Relaxed structures from a DFT study of the aqueous cleavage of the Si-N bond of Si(OSiH3)3-NHSiH3 (a cluster model of silicon oxynitride) by water; 3 further explicit waters

They can include metastable forms and fragments. Learned potentials proposed many of the starting structures.

The reactants' complex (21 H, 1 N, 7 O and 5 Si atoms, singlet), relaxed in B3LYP-D4 in a continuum of water:
34
pbc="F F F"
Si 2.134 1.372 -2.158
O 1.214 0.714 -0.943
Si -0.377 0.431 -0.661
O -1.2 0.777 -2.018
Si -2.313 0.356 -3.158
O -0.492 -1.166 -0.318
Si -0.034 -2.596 -1.027
N -1 1.38 0.588
Si -2.359 2.453 0.521
O -0.636 -1.556 2.615
O 1.857 -2.627 2.066
O 0.615 0.882 3.077
O 2.654 -0.034 1.498
H 1.725 2.776 -2.394
H 1.957 0.584 -3.399
H 3.542 1.315 -1.71
H -3.146 -0.761 -2.653
H -1.606 -0.061 -4.39
H -3.16 1.537 -3.434
H -0.678 -2.697 -2.359
H 1.437 -2.635 -1.187
H -0.495 -3.691 -0.149
H -0.509 1.342 1.489
H -2.071 3.7 -0.234
H -3.514 1.793 -0.138
H -2.718 2.813 1.913
H -0.278 -0.682 2.895
H -0.85 -1.428 1.673
H 0.952 -2.355 2.354
H 2.278 -2.994 2.858
H 0.898 1.239 3.931
H 1.442 0.636 2.589
H 2.28 0.173 0.621
H 2.451 -0.989 1.643

The products' complex (21 H, 1 N, 7 O and 5 Si atoms, singlet), relaxed in B3LYP-D4 in a continuum of water:
34
pbc="F F F"
Si -2.036 -1.931 2.427
O -0.917 -1.904 1.214
Si -0.237 -1.104 -0.016
O -0.688 0.455 0.006
Si -1.594 1.641 -0.701
O -0.751 -1.754 -1.431
Si -1.793 -2.929 -1.972
N 1.866 1.284 2.011
Si 0.421 1.914 2.751
O 0.532 -0.076 -3.455
O 1.369 -1.223 0.134
O 2.674 0.172 -1.682
O 2.533 2.588 -0.377
H -2.9 -0.732 2.339
H -2.853 -3.157 2.273
H -1.332 -1.957 3.729
H -0.704 2.758 -1.084
H -2.268 1.094 -1.903
H -2.609 2.111 0.269
H -3.121 -2.742 -1.343
H -1.889 -2.775 -3.44
H -1.259 -4.267 -1.628
H 2.68 1.239 2.626
H -0.517 0.855 3.206
H -0.309 2.797 1.81
H 0.848 2.723 3.919
H 1.788 0.39 1.519
H 0.74 -0.537 -4.282
H 2.656 1.082 -1.295
H 1.926 -0.731 -0.547
H 2.336 2.214 0.526
H 0.032 -0.726 -2.925
H 2 0.172 -2.4
H 3.376 3.056 -0.281

An intermediate (21 H, 1 N, 7 O and 5 Si atoms, singlet), relaxed in B3LYP-D4 in a continuum of water:
34
pbc="F F F"
Si 2.53 -0.949 -1.811
O 0.955 -0.995 -1.378
Si 0.086 -0.404 -0.014
O 1.414 0.221 0.751
Si 2.114 0.331 2.23
O -0.453 -1.889 0.494
Si -0.262 -3.401 -0.132
N -0.911 0.622 -0.995
Si -1.016 0.46 -2.726
O -0.947 0.253 1.587
O -0.908 2.903 1.896
O -3.434 -0.765 1.65
O 0.284 3.252 -0.556
H 3.019 0.445 -1.976
H 3.397 -1.635 -0.818
H 2.663 -1.65 -3.113
H 1.847 -0.889 3.031
H 3.576 0.471 2.026
H 1.618 1.516 2.97
H -0.976 -4.329 0.778
H 1.167 -3.794 -0.189
H -0.856 -3.509 -1.487
H -1.736 1.032 -0.558
H -2.126 1.355 -3.151
H -1.34 -0.911 -3.191
H 0.219 0.914 -3.409
H -0.972 1.243 1.73
H -0.013 2.344 -0.797
H -0.312 3.123 2.628
H -1.882 -0.085 1.631
H -4.115 -0.143 1.35
H -3.468 -1.493 1.008
H -0.415 3.156 1.076
H 1.252 3.2 -0.536

An intermediate (21 H, 1 N, 7 O and 5 Si atoms, singlet), relaxed in B3LYP-D4 in a continuum of water:
34
pbc="F F F"
Si 2.947 -1.641 -0.516
O 1.364 -1.243 -0.669
Si 0.417 -0.108 0.355
O -0.538 0.999 1.327
Si -1.809 1.018 2.338
O 1.753 0.065 1.357
Si 2.071 1.007 2.664
N 0.193 0.978 -1.031
Si -0.309 2.639 -0.813
O -0.709 -1.345 0.663
O 0.053 -2.199 -2.812
O -3.108 -1.219 -0.649
O -1.632 -0.309 -2.535
H 3.265 -2.556 -1.646
H 3.854 -0.469 -0.623
H 3.25 -2.368 0.743
H -1.888 2.361 2.972
H -1.691 0.003 3.419
H -3.093 0.773 1.625
H 1.154 0.725 3.796
H 2.008 2.452 2.338
H 3.455 0.681 3.093
H 0.899 0.856 -1.76
H -0.084 3.299 -2.131
H -1.756 2.745 -0.513
H 0.466 3.403 0.192
H -2.33 -1.273 -0.038
H -0.42 -2.197 0.305
H 0.583 -1.921 -2.012
H -0.288 -3.083 -2.607
H -2.336 -0.641 -1.864
H -3.708 -0.57 -0.247
H -1.045 -1.131 -2.755
H -0.988 0.269 -1.967

An intermediate (21 H, 1 N, 7 O and 5 Si atoms, singlet), relaxed in B3LYP-D4 in a continuum of water:
34
pbc="F F F"
Si -0.535 2.314 -2.842
O 0.276 1.746 -1.546
Si -0.062 0.74 -0.192
O 0.959 -0.491 -0.709
Si 2.194 -0.384 -1.813
O 0.558 1.838 0.901
Si 1.246 3.324 0.704
N -0.322 -0.404 1.5
Si 1.124 -0.477 2.565
O -1.673 0.626 -0.511
O 0.279 -3.195 -0.422
O -3.359 -1.016 0.841
O -2.131 -3.456 0.858
H -1.639 3.228 -2.446
H 0.422 3.074 -3.685
H -1.113 1.217 -3.663
H 1.689 -0.239 -3.198
H 3.108 0.733 -1.485
H 2.934 -1.665 -1.709
H 0.309 4.285 0.075
H 2.492 3.25 -0.096
H 1.583 3.809 2.065
H -0.643 -1.345 1.25
H 0.996 0.588 3.579
H 2.353 -0.327 1.767
H 1.123 -1.804 3.226
H -2.27 0.036 0.014
H -1.247 -3.395 0.417
H 0.521 -2.247 -0.508
H 1.007 -3.591 0.081
H -1.102 0.008 2.024
H -4.187 -1.116 0.348
H -1.941 -3.746 1.763
H -2.95 -1.919 0.848
